Relaxed structures: PtGa with Ni on 1 of 12 Pt sites and Al on 6 of 12 Ga sites

The cell and atoms relaxed within their starting symmetry. The learned potential PET-MAD chose the sites of any additives.

The crystal (Al6Ga6NiPt11), relaxed in r2SCAN:
{"group": "P3", "cell": {"a": 6.898, "c": 8.447}, "sites": [["Al", "1a", 0, 0, 0.0986], ["Al", "1b", "1/3", "2/3", 0.7584], ["Al", "1c", "2/3", "1/3", 0.4289], ["Al", "3d", 0.4374, 0.3738, 0.9698], ["Ga", "3d", 0.0986, 0.713, 0.3012], ["Ga", "3d", 0.2718, 0.228, 0.6332], ["Ni", "1a", 0, 0, 0.398], ["Pt", "1b", "1/3", "2/3", 0.0644], ["Pt", "1c", "2/3", "1/3", 0.74], ["Pt", "3d", 0.0389, 0.2696, 0.869], ["Pt", "3d", 0.0671, 0.4265, 0.5304], ["Pt", "3d", 0.3968, 0.1013, 0.2004]]}
